Relaxed crystal structures

WSiO4 (Cmcm), relaxed in r2SCAN+U:
{"group": "Cmcm", "cell": {"a": 5.467, "b": 8.013, "c": 6.39}, "sites": [["W", "4a", 0, 0, 0], ["Si", "4c", 0, 0.3526, 0.25], ["O", "8f", 0, 0.242, 0.0406], ["O", "8g", 0.2497, 0.4697, 0.25]]}

W2SiO6 (Pnma), relaxed in r2SCAN+U:
{"group": "Pbnm", "cell": {"a": 4.972, "b": 9.769, "c": 8.633}, "sites": [["W", "8d", 0.9077, 0.1429, 0.0823], ["Si", "4c", 0.3965, 0.946, 0.25], ["O", "4c", 0.6858, 0.0266, 0.25], ["O", "4c", 0.4368, 0.7805, 0.25], ["O", "8d", 0.2217, 0.9908, 0.0969], ["O", "8d", 0.6091, 0.2645, 0.0691]]}

W2SiO6 (P21/c), relaxed in r2SCAN+U:
{"group": "P2_1/c", "cell": {"a": 6.207, "b": 4.78, "c": 14.187, "beta": 102.7}, "sites": [["W", "4e", 0.0787, 0.6531, 0.1645], ["W", "4e", 0.5847, 0.6569, 0.165], ["Si", "4e", 0.7709, 0.1819, 0.0429], ["O", "4e", 0.0078, 0.3304, 0.0793], ["O", "4e", 0.5725, 0.3284, 0.0813], ["O", "4e", 0.7957, 0.8619, 0.0884], ["O", "4e", 0.2903, 0.8096, 0.0765], ["O", "4e", 0.1315, -0.018, 0.2544], ["O", "4e", 0.6307, -0.0295, 0.2614]]}

W7O16 (Imm2), relaxed in r2SCAN+U:
{"group": "Imm2", "cell": {"a": 6.621, "b": 6.642, "c": 12.593}, "sites": [["W", "2a", 0, 0, 0], ["W", "2a", 0, 0, 0.2378], ["W", "2a", 0, 0, 0.4906], ["W", "2a", 0, 0, 0.743], ["W", "2b", 0, 0.5, 0.3562], ["W", "2b", 0, 0.5, 0.615], ["W", "2b", 0, 0.5, 0.8735], ["O", "4c", 0.2821, 0, 0.4678], ["O", "4c", 0.2833, 0, 0.7611], ["O", "4c", 0.2976, 0, 0.9825], ["O", "4c", 0.3051, 0, 0.244], ["O", "4d", 0, 0.1867, 0.616], ["O", "4d", 0, 0.1902, 0.1027], ["O", "4d", 0, 0.1944, 0.8728], ["O", "4d", 0, 0.1983, 0.3619]]}

WSi2O6 (Pbcn), relaxed in r2SCAN+U:
{"group": "Pbcn", "cell": {"a": 9.192, "b": 8.767, "c": 5.34}, "sites": [["W", "4c", 0, 0.0949, 0.25], ["Si", "8d", 0.3032, 0.0874, 0.6007], ["O", "8d", 0.1229, 0.0784, 0.5882], ["O", "8d", 0.3644, 0.2581, 0.6085], ["O", "8d", 0.3562, 0.0015, 0.3491]]}

WSiO5 (P4/n), relaxed in r2SCAN+U:
{"group": "P4/n", "origin": 2, "cell": {"a": 6.355, "c": 4.147}, "sites": [["W", "2c", 0.25, 0.25, 0.2017], ["Si", "2b", 0.25, 0.75, 0.5], ["O", "2c", 0.25, 0.25, 0.7839], ["O", "8g", 0.2746, 0.542, 0.2787]]}

WSi2O6 (C2/c), relaxed in r2SCAN+U:
{"group": "C2/c", "cell": {"a": 9.726, "b": 8.776, "c": 5.357, "beta": 109.19}, "sites": [["W", "4e", 0, 0.0944, 0.25], ["Si", "8f", 0.1957, 0.4133, 0.2288], ["O", "8f", 0.1238, 0.0773, 0.6593], ["O", "8f", 0.1353, 0.2425, 0.192], ["O", "8f", 0.1428, 0.4974, 0.4503]]}

WSi2O6 (C2/c), relaxed in r2SCAN+U:
{"group": "C2/c", "cell": {"a": 11.972, "b": 8.486, "c": 9.935, "beta": 116.29}, "sites": [["W", "4e", 0, 0.4449, 0.25], ["W", "4d", 0.25, 0.25, 0.5], ["Si", "8f", 0.9888, 0.2358, 0.531], ["Si", "8f", 0.1922, 0.9893, 0.6938], ["O", "8f", 0.0529, 0.2721, 0.4158], ["O", "8f", 0.1969, 0.4161, 0.3302], ["O", "8f", 0.9651, 0.3946, 0.5984], ["O", "8f", 0.2398, 0.9133, 0.8554], ["O", "8f", 0.0845, 0.1204, 0.6609], ["O", "8f", 0.8587, 0.1462, 0.4342]]}
